Relaxed structures from a DFT study of Ru at the Σ13 (510)[001] symmetric tilt grain boundary in fcc Cu

They can include metastable forms and reference structures, such as a clean host or a free molecule. Learned potentials proposed many of the starting structures, and made any amorphous part.

A slab (Cu203Ru), relaxed in r2SCAN with the first 36 atoms held:
204
Lattice="10.727 0 0 0 9.1162 0 0 0 36.42" pbc="T T F"
Cu 0.897 6.409 17.013
Cu 4.473 6.409 17.013
Cu 8.048 6.409 17.013
Cu 2.685 8.138 17.146
Cu 6.261 8.138 17.146
Cu 9.836 8.138 17.146
Cu 0.897 0.931 17.391
Cu 4.473 0.931 17.391
Cu 8.048 0.931 17.391
Cu 2.685 2.721 17.74
Cu 6.261 2.721 17.74
Cu 9.836 2.721 17.74
Cu 2.685 0.624 18.911
Cu 6.261 0.624 18.911
Cu 9.836 0.624 18.911
Cu 0.897 4.307 18.859
Cu 4.473 4.307 18.859
Cu 8.048 4.307 18.859
Cu 2.685 6.146 18.915
Cu 6.261 6.146 18.915
Cu 9.836 6.146 18.915
Cu 0.897 7.982 18.912
Cu 4.473 7.982 18.912
Cu 8.048 7.982 18.912
Cu 2.685 2.747 20.052
Cu 6.261 2.747 20.052
Cu 9.836 2.747 20.052
Cu 0.897 0.942 20.418
Cu 4.473 0.942 20.418
Cu 8.048 0.942 20.418
Cu 2.685 8.139 20.676
Cu 6.261 8.139 20.676
Cu 9.836 8.139 20.676
Cu 0.897 6.412 20.809
Cu 4.473 6.412 20.809
Cu 8.048 6.412 20.809
Cu 0.883 8.636 6.465
Cu 4.5 8.636 6.465
Cu 8.054 8.658 6.475
Cu 2.691 1.206 6.745
Cu 6.274 1.244 6.777
Cu 9.833 1.245 6.776
Cu 0.863 2.992 7.07
Cu 4.519 2.993 7.072
Cu 8.053 2.981 7.091
Cu 6.286 4.728 7.42
Cu 9.823 4.727 7.42
Cu 2.69 4.784 7.394
Cu 0.88 6.483 7.713
Cu 4.501 6.484 7.714
Cu 8.055 6.473 7.711
Cu 2.69 8.178 8.027
Cu 6.281 8.201 8.065
Cu 9.828 8.201 8.064
Cu 0.888 0.878 8.464
Cu 4.495 0.876 8.464
Cu 8.054 0.893 8.477
Ru 2.691 2.683 8.765
Cu 6.273 2.656 8.81
Cu 9.834 2.656 8.81
Cu 0.876 4.434 9.132
Cu 4.504 4.434 9.132
Cu 8.054 4.408 9.139
Cu 2.691 6.154 9.472
Cu 6.282 6.155 9.48
Cu 9.828 6.154 9.479
Cu 0.901 7.891 9.835
Cu 4.481 7.889 9.836
Cu 8.055 7.904 9.849
Cu 2.693 0.522 10.196
Cu 6.267 0.537 10.213
Cu 9.843 0.537 10.213
Cu 0.888 2.302 10.573
Cu 4.494 2.303 10.573
Cu 8.054 2.299 10.57
Cu 6.274 4.047 10.915
Cu 9.835 4.046 10.915
Cu 2.691 4.065 10.919
Cu 0.898 5.789 11.243
Cu 4.485 5.789 11.242
Cu 8.055 5.784 11.248
Cu 2.691 7.532 11.58
Cu 6.268 7.535 11.587
Cu 9.841 7.537 11.587
Cu 0.903 0.183 11.951
Cu 4.477 0.184 11.951
Cu 8.053 0.186 11.962
Cu 2.689 1.946 12.319
Cu 6.271 1.948 12.334
Cu 9.836 1.947 12.333
Cu 0.901 3.702 12.681
Cu 4.476 3.702 12.682
Cu 8.053 3.7 12.69
Cu 2.689 5.446 13.01
Cu 6.265 5.441 13.011
Cu 9.841 5.443 13.011
Cu 0.901 7.181 13.334
Cu 4.477 7.18 13.334
Cu 8.052 7.179 13.337
Cu 2.688 8.925 13.683
Cu 6.261 8.925 13.688
Cu 9.842 8.924 13.688
Cu 0.901 1.592 14.059
Cu 4.474 1.592 14.06
Cu 8.052 1.59 14.072
Cu 2.687 3.38 14.442
Cu 6.261 3.383 14.448
Cu 9.841 3.383 14.448
Cu 0.9 5.127 14.799
Cu 4.474 5.125 14.799
Cu 8.05 5.127 14.802
Cu 2.687 6.806 15.111
Cu 6.261 6.804 15.113
Cu 9.839 6.804 15.112
Cu 0.9 8.531 15.427
Cu 4.473 8.531 15.427
Cu 8.05 8.532 15.426
Cu 2.686 1.22 15.743
Cu 6.258 1.22 15.745
Cu 9.842 1.22 15.745
Cu 8.049 3.085 16.15
Cu 0.898 3.086 16.151
Cu 4.473 3.085 16.151
Cu 2.685 4.818 16.661
Cu 6.259 4.819 16.666
Cu 9.837 4.819 16.666
Cu 2.685 4.826 21.163
Cu 6.26 4.825 21.164
Cu 9.836 4.826 21.163
Cu 0.898 3.093 21.657
Cu 4.473 3.093 21.657
Cu 8.049 3.093 21.658
Cu 2.685 1.237 22.055
Cu 6.261 1.237 22.055
Cu 9.836 1.237 22.054
Cu 0.898 8.541 22.384
Cu 4.473 8.541 22.384
Cu 8.049 8.541 22.384
Cu 2.685 6.807 22.715
Cu 6.261 6.807 22.714
Cu 9.836 6.807 22.714
Cu 0.897 5.13 23.021
Cu 4.473 5.13 23.021
Cu 8.049 5.13 23.021
Cu 2.686 3.392 23.365
Cu 6.261 3.392 23.365
Cu 9.837 3.392 23.365
Cu 0.898 1.601 23.742
Cu 4.474 1.601 23.742
Cu 8.05 1.601 23.741
Cu 2.687 8.938 24.113
Cu 6.263 8.938 24.113
Cu 9.838 8.938 24.113
Cu 0.899 7.186 24.48
Cu 4.475 7.186 24.48
Cu 8.051 7.186 24.48
Cu 2.688 5.441 24.823
Cu 6.263 5.441 24.822
Cu 9.839 5.441 24.822
Cu 0.9 3.707 25.139
Cu 4.476 3.707 25.139
Cu 8.052 3.707 25.14
Cu 2.689 1.966 25.477
Cu 6.264 1.966 25.477
Cu 9.84 1.966 25.477
Cu 0.9 0.203 25.846
Cu 4.476 0.203 25.846
Cu 8.052 0.204 25.846
Cu 2.689 7.545 26.22
Cu 6.264 7.545 26.22
Cu 9.841 7.545 26.22
Cu 0.901 5.792 26.583
Cu 4.476 5.792 26.583
Cu 8.052 5.792 26.583
Cu 2.688 4.057 26.929
Cu 6.264 4.057 26.928
Cu 9.84 4.057 26.929
Cu 0.901 2.325 27.253
Cu 4.476 2.325 27.253
Cu 8.052 2.325 27.254
Cu 2.688 0.57 27.58
Cu 6.263 0.57 27.58
Cu 9.839 0.57 27.58
Cu 0.9 7.915 27.935
Cu 4.476 7.915 27.935
Cu 8.052 7.915 27.935
Cu 2.687 6.1 28.363
Cu 6.262 6.1 28.363
Cu 9.838 6.1 28.363
Cu 0.9 4.377 28.7
Cu 4.475 4.377 28.7
Cu 8.051 4.377 28.7
Cu 2.688 2.634 28.97
Cu 6.264 2.634 28.97
Cu 9.839 2.634 28.97
Cu 0.9 0.898 29.287
Cu 4.476 0.898 29.287
Cu 8.051 0.897 29.287
Cu 2.688 8.278 29.614
Cu 6.263 8.278 29.613
Cu 9.839 8.278 29.614
Cu 0.9 6.571 29.938
Cu 4.475 6.571 29.938
Cu 8.051 6.572 29.937
